Relaxed surfaces of Nd3Ni4As4 (Immm)

Miller indices refer to the conventional cell with roughly a = 4.1 Å, b = 4.1 Å, c = 24.1 Å. A slab's termination, or an adsorbate's site, needn't be the most stable one. Unless it was free, the lattice is the bulk crystal's, which may come from another functional.

A (107) slab (12 As, 9 Nd and 12 Ni atoms), relaxed in r2SCAN with the first 11 atoms held:
33
Lattice="4.0815 0 0 -2.0408 18.6568 0 0 0 22.0794" pbc="T T F"
Ni 0 0.687 10.382
Ni 2.041 6.173 10.568
As 0 11.653 10.747
As 2.041 16.949 10.706
Nd 0 3.758 10.868
Nd 2.041 9.232 11.04
Nd 0 14.705 11.211
As 0 6.811 11.332
As 2.041 1.515 11.374
Ni 2.041 12.291 11.512
Ni 0 17.776 11.697
As 0 1.296 8.096
As 0 9.961 8.069
As 0 14.663 8.124
Ni 0 3.607 8.185
Ni 2.041 9.197 8.227
Nd 0 6.92 8.359
Nd 2.041 12.369 8.516
As 2.041 4.681 8.603
Nd 0 17.761 8.589
Ni 2.041 15.395 8.945
Ni 2.041 2.201 8.977
Ni 2.041 3.069 13.135
Ni 2.041 16.263 13.102
Nd 0 0.702 13.49
As 2.041 13.782 13.476
Nd 2.041 6.095 13.563
Nd 0 11.543 13.721
Ni 2.041 9.267 13.853
Ni 0 14.856 13.895
As 0 3.8 13.955
As 0 8.502 14.011
As 0 17.168 13.983

A (107) slab (12 As, 9 Nd and 12 Ni atoms), relaxed in r2SCAN with the first 17 atoms held:
33
Lattice="4.0815 0 0 -2.0408 18.6568 0 0 0 22.0794" pbc="T T F"
As 0 1.296 6.846
As 0 9.961 6.819
Ni 0 3.607 6.935
As 0 14.663 6.874
Ni 2.041 9.197 6.977
Nd 0 6.92 7.109
Nd 2.041 12.369 7.266
Nd 0 17.761 7.339
As 2.041 4.681 7.353
Ni 2.041 2.201 7.727
Ni 2.041 15.395 7.695
Ni 0 0.687 9.132
Ni 2.041 6.173 9.318
As 0 11.653 9.497
As 2.041 16.949 9.456
Nd 0 3.758 9.618
Nd 2.041 9.232 9.79
Nd 0 14.657 9.949
As 2.041 1.467 10.088
As 0 6.901 10.087
Ni 2.041 12.281 10.438
Ni 0 17.753 10.419
Ni 2.041 3.062 11.848
Ni 2.041 16.276 11.841
Nd 0 0.719 12.229
Nd 2.041 6.101 12.309
As 2.041 13.813 12.297
Nd 0 11.566 12.51
Ni 2.041 9.283 12.599
As 0 3.804 12.684
Ni 0 14.89 12.655
As 0 17.194 12.717
As 0 8.51 12.77

A (107) slab with CO2H added as an adsorbate (24 As, 1 C, 1 H, 18 Nd, 24 Ni and 2 O atoms), relaxed in r2SCAN with the first 34 atoms held:
70
Lattice="8.1631 0 0 -2.0408 18.6568 0 0 0 22.0794" pbc="T T F"
As 0 1.296 6.846
As 4.082 1.296 6.846
As 0 9.961 6.819
As 4.082 9.961 6.819
Ni 0 3.607 6.935
Ni 4.082 3.607 6.935
As 0 14.663 6.874
As 4.082 14.663 6.874
Ni 2.041 9.197 6.977
Ni 6.122 9.197 6.977
Nd 0 6.92 7.109
Nd 4.082 6.92 7.109
Nd 2.041 12.369 7.266
Nd 6.122 12.369 7.266
Nd 0 17.761 7.339
Nd 4.082 17.761 7.339
As 2.041 4.681 7.353
As 6.122 4.681 7.353
Ni 2.041 2.201 7.727
Ni 6.122 2.201 7.727
Ni 2.041 15.395 7.695
Ni 6.122 15.395 7.695
Ni 0 0.687 9.132
Ni 4.082 0.687 9.132
Ni 2.041 6.173 9.318
Ni 6.122 6.173 9.318
As 0 11.653 9.497
As 4.082 11.653 9.497
As 2.041 16.949 9.456
As 6.122 16.949 9.456
Nd 0 3.758 9.618
Nd 4.082 3.758 9.618
Nd 2.041 9.232 9.79
Nd 6.122 9.232 9.79
Nd -0.004 14.658 9.941
Nd 4.088 14.656 9.943
As 2.041 1.46 10.075
As 6.122 1.463 10.08
As -0.001 6.888 10.102
As 4.081 6.888 10.105
Ni 2.042 12.283 10.394
Ni 6.124 12.31 10.376
Ni 0.002 17.754 10.41
Ni 4.079 17.754 10.41
Ni 2.039 3.021 11.839
Ni 6.12 3.027 11.849
Ni 2.043 16.247 11.838
Ni 6.123 16.239 11.847
Nd 0.001 0.681 12.213
Nd 4.081 0.682 12.214
As 2.043 13.803 12.215
Nd 2.035 6.013 12.334
Nd 6.122 6.001 12.308
As 6.125 13.777 12.262
As 4.041 8.349 12.475
As 0.028 8.357 12.497
Ni 6.115 9.159 12.463
Nd -0.003 11.504 12.539
Nd 4.102 11.508 12.593
As 0.002 3.753 12.692
As 4.075 3.755 12.691
Ni 0.003 14.848 12.658
Ni 4.083 14.856 12.652
As -0.001 17.155 12.703
As 4.084 17.161 12.705
Ni 2.029 9.344 12.828
C 2.129 10.547 14.26
O 3.139 11.074 14.778
O 0.928 10.948 14.889
H 1.174 11.555 15.61

A (107) slab with CO2H added as an adsorbate (24 As, 1 C, 1 H, 18 Nd, 24 Ni and 2 O atoms), relaxed in r2SCAN with the first 34 atoms held:
70
Lattice="8.1631 0 0 -2.0408 18.6568 0 0 0 22.0794" pbc="T T F"
As 0 1.296 6.846
As 4.082 1.296 6.846
As 0 9.961 6.819
As 4.082 9.961 6.819
Ni 0 3.607 6.935
Ni 4.082 3.607 6.935
As 0 14.663 6.874
As 4.082 14.663 6.874
Ni 2.041 9.197 6.977
Ni 6.122 9.197 6.977
Nd 0 6.92 7.109
Nd 4.082 6.92 7.109
Nd 2.041 12.369 7.266
Nd 6.122 12.369 7.266
Nd 0 17.761 7.339
Nd 4.082 17.761 7.339
As 2.041 4.681 7.353
As 6.122 4.681 7.353
Ni 2.041 2.201 7.727
Ni 6.122 2.201 7.727
Ni 2.041 15.395 7.695
Ni 6.122 15.395 7.695
Ni 0 0.687 9.132
Ni 4.082 0.687 9.132
Ni 2.041 6.173 9.318
Ni 6.122 6.173 9.318
As 0 11.653 9.497
As 4.082 11.653 9.497
As 2.041 16.949 9.456
As 6.122 16.949 9.456
Nd 0 3.758 9.618
Nd 4.082 3.758 9.618
Nd 2.041 9.232 9.79
Nd 6.122 9.232 9.79
Nd -0.032 14.659 9.93
Nd 4.113 14.659 9.93
As 2.042 1.457 10.077
As 6.121 1.459 10.081
As -0.005 6.883 10.092
As 4.087 6.883 10.093
Ni 2.041 12.287 10.397
Ni 6.122 12.271 10.418
Ni 0.003 17.748 10.415
Ni 4.079 17.748 10.417
Ni 2.04 3.017 11.842
Ni 6.122 3.024 11.846
Ni 2.041 16.297 11.81
Ni 6.122 16.238 11.852
As 2.041 13.914 12.099
Nd 0 0.688 12.214
Nd 4.081 0.695 12.224
Nd 2.04 5.988 12.295
Nd 6.121 6.005 12.303
As 6.123 13.747 12.284
As -0.009 8.351 12.472
As 4.087 8.351 12.48
Ni 6.119 9.266 12.455
Nd 0.122 11.55 12.599
Nd 3.962 11.551 12.598
As 0 3.754 12.692
As 4.08 3.755 12.692
Ni -0.009 14.864 12.651
Ni 4.092 14.865 12.65
As -0.007 17.17 12.712
As 4.088 17.171 12.715
Ni 2.039 9.156 12.898
C 2.042 10.283 14.342
O 2.045 11.564 14.271
H 2.042 8.88 15.586
O 2.045 9.845 15.621

A (107) slab with CO2H added as an adsorbate (24 As, 1 C, 1 H, 18 Nd, 24 Ni and 2 O atoms), relaxed in r2SCAN with the first 34 atoms held:
70
Lattice="8.1631 0 0 -2.0408 18.6568 0 0 0 22.0794" pbc="T T F"
As 0 1.296 6.846
As 4.082 1.296 6.846
As 0 9.961 6.819
As 4.082 9.961 6.819
Ni 0 3.607 6.935
Ni 4.082 3.607 6.935
As 0 14.663 6.874
As 4.082 14.663 6.874
Ni 2.041 9.197 6.977
Ni 6.122 9.197 6.977
Nd 0 6.92 7.109
Nd 4.082 6.92 7.109
Nd 2.041 12.369 7.266
Nd 6.122 12.369 7.266
Nd 0 17.761 7.339
Nd 4.082 17.761 7.339
As 2.041 4.681 7.353
As 6.122 4.681 7.353
Ni 2.041 2.201 7.727
Ni 6.122 2.201 7.727
Ni 2.041 15.395 7.695
Ni 6.122 15.395 7.695
Ni 0 0.687 9.132
Ni 4.082 0.687 9.132
Ni 2.041 6.173 9.318
Ni 6.122 6.173 9.318
As 0 11.653 9.497
As 4.082 11.653 9.497
As 2.041 16.949 9.456
As 6.122 16.949 9.456
Nd 0 3.758 9.618
Nd 4.082 3.758 9.618
Nd 2.041 9.232 9.79
Nd 6.122 9.232 9.79
Nd 0.014 14.653 9.939
Nd 4.073 14.656 9.939
As 2.041 1.462 10.082
As 6.123 1.458 10.078
As -0.001 6.89 10.099
As 4.082 6.888 10.095
Ni 2.035 12.283 10.392
Ni 6.124 12.286 10.402
Ni 4.081 17.749 10.416
Ni -0.001 17.751 10.414
Ni 2.042 3.032 11.848
Ni 6.121 3.028 11.84
Ni 2.046 16.245 11.843
Ni 6.128 16.261 11.831
Nd 0 0.69 12.221
Nd 4.085 0.688 12.218
As 6.132 13.84 12.196
Nd 2.03 6.025 12.316
Nd 6.131 6.032 12.32
As 2.048 13.763 12.257
As 4.054 8.353 12.502
Ni 2.043 9.263 12.495
Nd 4.137 11.515 12.542
As 0.027 8.371 12.618
Nd -0.027 11.519 12.639
As -0.003 3.757 12.691
As 4.084 3.765 12.688
Ni 6.122 9.16 12.66
Ni 0.019 14.867 12.652
Ni 4.079 14.857 12.655
As 0.005 17.171 12.709
As 4.084 17.164 12.71
O 5.875 10.838 14.103
C 6.617 10.985 15.15
O -0.366 11.351 15.092
H 6.151 10.766 16.12

A (107) slab with CO2H added as an adsorbate (24 As, 1 C, 1 H, 18 Nd, 24 Ni and 2 O atoms), relaxed in r2SCAN with the first 34 atoms held:
70
Lattice="8.1631 0 0 -2.0408 18.6568 0 0 0 22.0794" pbc="T T F"
As 0 1.296 6.846
As 4.082 1.296 6.846
As 0 9.961 6.819
As 4.082 9.961 6.819
Ni 0 3.607 6.935
Ni 4.082 3.607 6.935
As 0 14.663 6.874
As 4.082 14.663 6.874
Ni 2.041 9.197 6.977
Ni 6.122 9.197 6.977
Nd 0 6.92 7.109
Nd 4.082 6.92 7.109
Nd 2.041 12.369 7.266
Nd 6.122 12.369 7.266
Nd 0 17.761 7.339
Nd 4.082 17.761 7.339
As 2.041 4.681 7.353
As 6.122 4.681 7.353
Ni 2.041 2.201 7.727
Ni 6.122 2.201 7.727
Ni 2.041 15.395 7.695
Ni 6.122 15.395 7.695
Ni 0 0.687 9.132
Ni 4.082 0.687 9.132
Ni 2.041 6.173 9.318
Ni 6.122 6.173 9.318
As 0 11.653 9.497
As 4.082 11.653 9.497
As 2.041 16.949 9.456
As 6.122 16.949 9.456
Nd 0 3.758 9.618
Nd 4.082 3.758 9.618
Nd 2.041 9.232 9.79
Nd 6.122 9.232 9.79
Nd -0.009 14.651 9.934
Nd 4.09 14.652 9.935
As 2.041 1.459 10.083
As 6.122 1.46 10.082
As 0.002 6.886 10.096
As 4.08 6.886 10.096
Ni 2.041 12.276 10.406
Ni 6.122 12.301 10.374
Ni 0.001 17.746 10.42
Ni 4.081 17.747 10.42
Ni 2.04 3.038 11.846
Ni 6.122 3.036 11.846
Ni 2.041 16.274 11.827
Ni 6.122 16.262 11.838
Nd 0 0.696 12.224
Nd 4.081 0.698 12.226
As 2.041 13.841 12.169
As 6.122 13.781 12.228
Nd 2.042 6.029 12.309
Nd 6.121 6.038 12.313
Ni 2.041 9.141 12.522
As -0.025 8.398 12.638
Ni 6.122 9.253 12.554
Ni -0.006 14.877 12.643
Ni 4.087 14.877 12.643
As -0.001 3.766 12.69
As 4.082 3.765 12.69
As 4.107 8.4 12.654
Nd 0.035 11.519 12.659
Nd 4.047 11.519 12.66
As -0.001 17.178 12.716
As 4.083 17.178 12.716
O 0.926 11.562 14.841
O 3.158 11.57 14.843
C 2.041 11.621 15.413
H 2.04 11.723 16.509

A (107) slab with H added as an adsorbate (24 As, 1 H, 18 Nd and 24 Ni atoms), relaxed in r2SCAN with the first 34 atoms held:
67
Lattice="8.1631 0 0 -2.0408 18.6568 0 0 0 22.0794" pbc="T T F"
As 0 1.296 6.846
As 4.082 1.296 6.846
As 0 9.961 6.819
As 4.082 9.961 6.819
Ni 0 3.607 6.935
Ni 4.082 3.607 6.935
As 0 14.663 6.874
As 4.082 14.663 6.874
Ni 2.041 9.197 6.977
Ni 6.122 9.197 6.977
Nd 0 6.92 7.109
Nd 4.082 6.92 7.109
Nd 2.041 12.369 7.266
Nd 6.122 12.369 7.266
Nd 0 17.761 7.339
Nd 4.082 17.761 7.339
As 2.041 4.681 7.353
As 6.122 4.681 7.353
Ni 2.041 2.201 7.727
Ni 6.122 2.201 7.727
Ni 2.041 15.395 7.695
Ni 6.122 15.395 7.695
Ni 0 0.687 9.132
Ni 4.082 0.687 9.132
Ni 2.041 6.173 9.318
Ni 6.122 6.173 9.318
As 0 11.653 9.497
As 4.082 11.653 9.497
As 2.041 16.949 9.456
As 6.122 16.949 9.456
Nd 0 3.758 9.618
Nd 4.082 3.758 9.618
Nd 2.041 9.232 9.79
Nd 6.122 9.232 9.79
Nd 0.007 14.659 9.944
Nd 4.074 14.659 9.945
As 2.04 1.465 10.083
As 6.123 1.461 10.078
As 0.003 6.89 10.099
As 4.079 6.89 10.098
Ni 2.041 12.288 10.401
Ni 6.122 12.313 10.388
Ni 0 17.753 10.414
Ni 4.082 17.754 10.414
Ni 2.041 3.038 11.849
Ni 6.122 3.032 11.839
Ni 2.04 16.248 11.845
Ni 6.122 16.253 11.842
Nd 0 0.694 12.22
Nd 4.082 0.692 12.218
Nd 2.041 6.033 12.313
Nd 6.122 6.052 12.328
As 2.04 13.775 12.28
As 6.122 13.82 12.256
As -0.011 8.387 12.543
As 4.092 8.387 12.542
Ni 2.04 9.237 12.49
Nd -0.04 11.526 12.518
Nd 4.121 11.527 12.517
As -0.004 3.768 12.689
As 4.085 3.769 12.689
Ni 6.122 9.313 12.682
Ni 0.01 14.865 12.657
Ni 4.071 14.864 12.657
As -0.001 17.171 12.709
As 4.081 17.17 12.708
H 6.122 10.631 13.543

A (107) slab with H added as an adsorbate (24 As, 1 H, 18 Nd and 24 Ni atoms), relaxed in r2SCAN with the first 34 atoms held:
67
Lattice="8.1631 0 0 -2.0408 18.6568 0 0 0 22.0794" pbc="T T F"
As 0 1.296 6.846
As 4.082 1.296 6.846
As 0 9.961 6.819
As 4.082 9.961 6.819
Ni 0 3.607 6.935
Ni 4.082 3.607 6.935
As 0 14.663 6.874
As 4.082 14.663 6.874
Ni 2.041 9.197 6.977
Ni 6.122 9.197 6.977
Nd 0 6.92 7.109
Nd 4.082 6.92 7.109
Nd 2.041 12.369 7.266
Nd 6.122 12.369 7.266
Nd 0 17.761 7.339
Nd 4.082 17.761 7.339
As 2.041 4.681 7.353
As 6.122 4.681 7.353
Ni 2.041 2.201 7.727
Ni 6.122 2.201 7.727
Ni 2.041 15.395 7.695
Ni 6.122 15.395 7.695
Ni 0 0.687 9.132
Ni 4.082 0.687 9.132
Ni 2.041 6.173 9.318
Ni 6.122 6.173 9.318
As 0 11.653 9.497
As 4.082 11.653 9.497
As 2.041 16.949 9.456
As 6.122 16.949 9.456
Nd 0 3.758 9.618
Nd 4.082 3.758 9.618
Nd 2.041 9.232 9.79
Nd 6.122 9.232 9.79
Nd -0.002 14.663 9.947
Nd 4.083 14.656 9.947
As 2.041 1.493 10.071
As 6.122 1.462 10.112
As 0.001 6.911 10.072
As 4.08 6.912 10.072
Ni 2.041 12.286 10.426
Ni 6.122 12.271 10.443
Ni 0.001 17.804 10.377
Ni 4.081 17.759 10.393
Ni 6.122 3.052 11.856
Ni 2.051 16.249 11.851
Ni 6.11 16.248 11.852
Ni 2.04 2.935 12.04
Nd 0.026 0.724 12.271
Nd 4.055 0.724 12.271
Nd 2.042 6.052 12.289
Nd 6.12 6.134 12.317
As 2.041 13.803 12.289
As 6.121 13.801 12.298
Nd 0.006 11.551 12.503
Nd 4.075 11.559 12.507
As -0.033 3.864 12.648
As 4.114 3.863 12.648
Ni 2.039 9.256 12.621
Ni 6.121 9.307 12.594
As -0.001 17.149 12.648
Ni 0 14.856 12.664
Ni 4.081 14.872 12.661
As 4.081 17.182 12.693
As -0.008 8.505 12.781
As 4.087 8.514 12.8
H 2.04 1.68 13.002

A (107) slab with CO added as an adsorbate (24 As, 1 C, 18 Nd, 24 Ni and 1 O atoms), relaxed in r2SCAN with the first 34 atoms held:
68
Lattice="8.1631 0 0 -2.0408 18.6568 0 0 0 22.0794" pbc="T T F"
As 0 1.296 6.846
As 4.082 1.296 6.846
As 0 9.961 6.819
As 4.082 9.961 6.819
Ni 0 3.607 6.935
Ni 4.082 3.607 6.935
As 0 14.663 6.874
As 4.082 14.663 6.874
Ni 2.041 9.197 6.977
Ni 6.122 9.197 6.977
Nd 0 6.92 7.109
Nd 4.082 6.92 7.109
Nd 2.041 12.369 7.266
Nd 6.122 12.369 7.266
Nd 0 17.761 7.339
Nd 4.082 17.761 7.339
As 2.041 4.681 7.353
As 6.122 4.681 7.353
Ni 2.041 2.201 7.727
Ni 6.122 2.201 7.727
Ni 2.041 15.395 7.695
Ni 6.122 15.395 7.695
Ni 0 0.687 9.132
Ni 4.082 0.687 9.132
Ni 2.041 6.173 9.318
Ni 6.122 6.173 9.318
As 0 11.653 9.497
As 4.082 11.653 9.497
As 2.041 16.949 9.456
As 6.122 16.949 9.456
Nd 0 3.758 9.618
Nd 4.082 3.758 9.618
Nd 2.041 9.232 9.79
Nd 6.122 9.232 9.79
Nd -0.001 14.661 9.945
Nd 4.087 14.661 9.946
As 2.041 1.463 10.076
As 6.122 1.466 10.079
As 0.004 6.889 10.098
As 4.076 6.89 10.1
Ni 2.043 12.281 10.414
Ni 6.124 12.288 10.412
Ni 0.001 17.761 10.401
Ni 4.08 17.762 10.401
Ni 2.038 3.024 11.839
Ni 6.12 3.029 11.846
Ni 2.045 16.245 11.847
Ni 6.127 16.241 11.85
Nd 0.001 0.685 12.21
Nd 4.082 0.686 12.211
As 2.045 13.808 12.247
Nd 2.036 5.987 12.335
Nd 6.118 5.997 12.312
As 6.13 13.793 12.293
As -0.01 8.353 12.477
As 4.063 8.353 12.494
Ni 6.107 9.234 12.486
Nd -0.005 11.546 12.502
Nd 4.115 11.566 12.521
As -0.001 3.759 12.693
As 4.076 3.758 12.693
Ni 0.006 14.858 12.662
Ni 4.086 14.859 12.659
As 0.002 17.164 12.697
As 4.086 17.165 12.698
Ni 2.023 9.292 12.905
C 2.217 10.374 14.211
O 2.557 11.12 15.054

A (107) slab (16 As, 12 Nd and 16 Ni atoms), relaxed in RPBE:
44
Lattice="4.1416 0 0 -2.0708 18.9031 0 0 0 24.8304" pbc="T T F"
As 0.001 1.279 8.017
Ni 0.001 3.645 8.084
As 0.001 10.155 8.111
As 0.001 14.828 8.163
Nd 0.001 7.057 8.319
Ni 2.072 9.367 8.255
As 2.072 4.757 8.454
Nd 2.071 12.562 8.611
Nd 0 17.981 8.612
Ni 2.071 2.224 8.901
Ni 2.071 15.612 8.967
Ni -0.001 0.741 10.354
Ni 2.072 6.27 10.368
As 2.071 17.224 10.746
Nd 0 3.881 10.829
As 0 11.784 10.873
Nd 2.071 9.399 11.159
As 0.001 6.93 11.291
Nd 0 14.911 11.273
As 2.07 1.555 11.35
Ni 2.071 12.505 11.691
Ni 0 18.035 11.756
Ni 2.071 3.15 13.14
Ni 2.071 16.524 13.075
As -0.001 8.725 13.54
As 2.071 14.1 13.48
Nd 0 0.745 13.558
Nd 2.071 6.256 13.671
As 0 3.871 13.957
Nd 0 11.774 14.002
As 0 17.335 14.084
Ni 2.07 9.385 14.462
Ni 0.001 14.915 14.477
Ni 2.07 0.044 15.863
Ni 2.07 13.432 15.929
Nd 2.07 3.094 16.22
Nd 2.071 16.578 16.219
As 2.07 10.898 16.377
Nd -0.001 8.599 16.512
Ni 2.07 6.288 16.576
As -0.001 0.828 16.668
As -0.001 5.501 16.719
Ni -0.001 12.011 16.747
As -0.001 14.377 16.813

A (107) slab with CO2H added as an adsorbate (32 As, 1 C, 1 H, 24 Nd, 32 Ni and 2 O atoms), relaxed in RPBE with the first 44 atoms held:
92
Lattice="8.2831 0 0 -2.0708 18.9031 0 0 0 24.8304" pbc="T T F"
As 0.001 1.279 6.767
As 4.142 1.279 6.767
Ni 0.001 3.645 6.834
Ni 4.142 3.645 6.834
As 0.001 10.155 6.861
As 4.142 10.155 6.861
As 0.001 14.828 6.913
As 4.142 14.828 6.913
Ni 2.072 9.367 7.005
Ni 6.213 9.367 7.005
Nd 0.001 7.057 7.069
Nd 4.142 7.057 7.069
As 2.072 4.757 7.204
As 6.213 4.757 7.204
Nd 2.071 12.562 7.361
Nd 6.213 12.562 7.361
Nd 0 17.981 7.362
Nd 4.142 17.981 7.362
Ni 2.071 2.224 7.651
Ni 6.213 2.224 7.651
Ni 2.071 15.612 7.717
Ni 6.213 15.612 7.717
Ni -0.001 0.741 9.104
Ni 4.141 0.741 9.104
Ni 2.072 6.27 9.118
Ni 6.213 6.27 9.118
As 2.071 17.224 9.496
As 6.212 17.224 9.496
Nd 0 3.881 9.579
Nd 4.142 3.881 9.579
As 0 11.784 9.623
As 4.142 11.784 9.623
Nd 2.071 9.399 9.909
Nd 6.213 9.399 9.909
As 0.001 6.93 10.041
As 4.142 6.93 10.041
Nd 0 14.911 10.023
Nd 4.142 14.911 10.023
As 2.07 1.555 10.1
As 6.212 1.555 10.1
Ni 2.071 12.505 10.441
Ni 6.213 12.505 10.441
Ni 0 18.035 10.506
Ni 4.141 18.035 10.506
Ni 2.074 16.509 11.82
Ni 6.209 16.509 11.821
Ni 6.21 3.136 11.906
Ni 2.07 3.157 11.898
As 2.071 14.089 12.229
As 6.211 14.09 12.232
Nd 0.003 0.723 12.301
Nd 4.137 0.723 12.301
As 0.01 8.702 12.287
As 4.134 8.699 12.301
Nd 2.074 6.242 12.439
Nd 6.212 6.257 12.417
As -0.003 3.861 12.714
As 4.141 3.861 12.715
Nd -0.004 11.754 12.738
Nd 4.148 11.752 12.739
As 0 17.309 12.827
As 4.141 17.317 12.83
Ni 2.073 9.378 13.176
Ni 6.216 9.378 13.151
Ni 0 14.888 13.23
Ni 4.139 14.896 13.227
Ni 6.211 0 14.622
Ni -0.001 18.898 14.618
Ni 2.072 13.408 14.671
Ni 6.214 13.403 14.672
Nd 2.065 3.037 14.986
Nd 6.213 3.019 14.963
As 2.072 10.901 15.038
Nd 2.071 16.542 14.96
Nd 6.212 16.54 14.959
As 6.214 10.856 15.08
As 0.025 5.381 15.237
As 4.103 5.374 15.205
Ni 6.206 6.183 15.202
Nd -0.004 8.54 15.308
As 0.001 0.782 15.416
As 4.136 0.785 15.415
Nd 4.157 8.541 15.37
Ni -0.004 11.976 15.492
Ni 4.149 11.982 15.485
Ni 2.062 6.379 15.597
As 0.001 14.339 15.563
As 4.143 14.344 15.561
C 2.163 7.59 17.076
O 3.187 8.11 17.603
O 0.947 7.94 17.738
H 1.191 8.535 18.483

A (107) slab with CO2H added as an adsorbate (32 As, 1 C, 1 H, 24 Nd, 32 Ni and 2 O atoms), relaxed in RPBE with the first 44 atoms held:
92
Lattice="8.2831 0 0 -2.0708 18.9031 0 0 0 24.8304" pbc="T T F"
As 0.001 1.279 6.767
As 4.142 1.279 6.767
Ni 0.001 3.645 6.834
Ni 4.142 3.645 6.834
As 0.001 10.155 6.861
As 4.142 10.155 6.861
As 0.001 14.828 6.913
As 4.142 14.828 6.913
Ni 2.072 9.367 7.005
Ni 6.213 9.367 7.005
Nd 0.001 7.057 7.069
Nd 4.142 7.057 7.069
As 2.072 4.757 7.204
As 6.213 4.757 7.204
Nd 2.071 12.562 7.361
Nd 6.213 12.562 7.361
Nd 0 17.981 7.362
Nd 4.142 17.981 7.362
Ni 2.071 2.224 7.651
Ni 6.213 2.224 7.651
Ni 2.071 15.612 7.717
Ni 6.213 15.612 7.717
Ni -0.001 0.741 9.104
Ni 4.141 0.741 9.104
Ni 2.072 6.27 9.118
Ni 6.213 6.27 9.118
As 2.071 17.224 9.496
As 6.212 17.224 9.496
Nd 0 3.881 9.579
Nd 4.142 3.881 9.579
As 0 11.784 9.623
As 4.142 11.784 9.623
Nd 2.071 9.399 9.909
Nd 6.213 9.399 9.909
As 0.001 6.93 10.041
As 4.142 6.93 10.041
Nd 0 14.911 10.023
Nd 4.142 14.911 10.023
As 2.07 1.555 10.1
As 6.212 1.555 10.1
Ni 2.071 12.505 10.441
Ni 6.213 12.505 10.441
Ni 0 18.035 10.506
Ni 4.141 18.035 10.506
Ni 2.073 16.514 11.815
Ni 6.21 16.514 11.819
Ni 6.212 3.138 11.898
Ni 2.071 3.161 11.891
As 2.071 14.098 12.217
As 6.212 14.097 12.231
Nd 0.002 0.72 12.299
Nd 4.139 0.723 12.299
As 0.005 8.708 12.35
Nd 6.212 6.265 12.408
As 4.135 8.707 12.351
Nd 2.071 6.258 12.46
As -0.006 3.858 12.704
As 4.147 3.859 12.704
Nd -0.028 11.763 12.735
Nd 4.169 11.763 12.736
As 0.001 17.309 12.826
As 4.14 17.317 12.828
Ni 6.212 9.34 13.244
Ni 2.07 9.398 13.211
Ni 0.002 14.889 13.231
Ni 4.14 14.896 13.229
Ni 2.071 -0.001 14.611
Ni 6.212 0.003 14.614
Ni 6.212 13.419 14.676
Ni 2.071 13.466 14.652
Nd 2.07 3.009 14.944
As 2.07 11.033 14.949
Nd 6.212 3.022 14.955
Nd 2.071 16.568 14.966
Nd 6.212 16.558 14.96
As 6.212 10.841 15.135
As -0.011 5.381 15.192
As 4.151 5.38 15.196
Ni 6.211 6.298 15.201
As 0 0.787 15.417
As 4.141 0.79 15.417
Nd 0.116 8.594 15.398
Nd 4.026 8.592 15.4
Ni -0.019 12.009 15.499
Ni 4.16 12.01 15.498
As -0.004 14.37 15.568
As 4.145 14.37 15.567
Ni 2.07 6.194 15.654
O 2.075 8.59 17.128
C 2.069 7.297 17.157
H 2.053 5.834 18.361
O 2.06 6.807 18.439

A (107) slab with CO2H added as an adsorbate (32 As, 1 C, 1 H, 24 Nd, 32 Ni and 2 O atoms), relaxed in RPBE with the first 44 atoms held:
92
Lattice="8.2831 0 0 -2.0708 18.9031 0 0 0 24.8304" pbc="T T F"
As 0.001 1.279 6.767
As 4.142 1.279 6.767
Ni 0.001 3.645 6.834
Ni 4.142 3.645 6.834
As 0.001 10.155 6.861
As 4.142 10.155 6.861
As 0.001 14.828 6.913
As 4.142 14.828 6.913
Ni 2.072 9.367 7.005
Ni 6.213 9.367 7.005
Nd 0.001 7.057 7.069
Nd 4.142 7.057 7.069
As 2.072 4.757 7.204
As 6.213 4.757 7.204
Nd 2.071 12.562 7.361
Nd 6.213 12.562 7.361
Nd 0 17.981 7.362
Nd 4.142 17.981 7.362
Ni 2.071 2.224 7.651
Ni 6.213 2.224 7.651
Ni 2.071 15.612 7.717
Ni 6.213 15.612 7.717
Ni -0.001 0.741 9.104
Ni 4.141 0.741 9.104
Ni 2.072 6.27 9.118
Ni 6.213 6.27 9.118
As 2.071 17.224 9.496
As 6.212 17.224 9.496
Nd 0 3.881 9.579
Nd 4.142 3.881 9.579
As 0 11.784 9.623
As 4.142 11.784 9.623
Nd 2.071 9.399 9.909
Nd 6.213 9.399 9.909
As 0.001 6.93 10.041
As 4.142 6.93 10.041
Nd 0 14.911 10.023
Nd 4.142 14.911 10.023
As 2.07 1.555 10.1
As 6.212 1.555 10.1
Ni 2.071 12.505 10.441
Ni 6.213 12.505 10.441
Ni 0 18.035 10.506
Ni 4.141 18.035 10.506
Ni 2.07 16.514 11.819
Ni 6.212 16.514 11.821
Ni 2.071 3.138 11.888
Ni 6.213 3.145 11.897
As 2.071 14.096 12.221
As 6.213 14.093 12.227
Nd -0.001 0.727 12.303
Nd 4.143 0.727 12.303
As 0.003 8.69 12.344
As 4.138 8.689 12.345
Nd 2.071 6.252 12.432
Nd 6.212 6.258 12.437
As 0.002 3.854 12.707
As 4.139 3.854 12.708
Nd -0.009 11.741 12.736
Nd 4.151 11.741 12.736
As 0 17.315 12.829
As 4.141 17.315 12.829
Ni 2.07 9.357 13.222
Ni 6.212 9.373 13.197
Ni 0.001 14.887 13.234
Ni 4.142 14.888 13.234
Ni 2.071 0.016 14.614
Ni 6.213 0.014 14.614
Ni 2.071 13.447 14.656
Ni 6.213 13.435 14.664
Nd 2.072 3.044 14.966
Nd 6.212 3.053 14.969
As 2.071 10.958 14.997
Nd 2.071 16.569 14.97
Nd 6.213 16.565 14.968
As 6.212 10.875 15.075
Ni 2.072 6.166 15.256
Ni 6.213 6.273 15.297
As -0.001 0.794 15.418
As 4.143 0.794 15.419
As -0.02 5.419 15.383
As 4.164 5.42 15.4
Nd 0.044 8.564 15.472
Nd 4.1 8.564 15.473
Ni -0.009 12.02 15.484
Ni 4.151 12.02 15.484
As 0 14.375 15.57
As 4.142 14.375 15.57
O 0.941 8.655 17.699
O 3.206 8.659 17.701
C 2.073 8.706 18.272
H 2.072 8.798 19.377
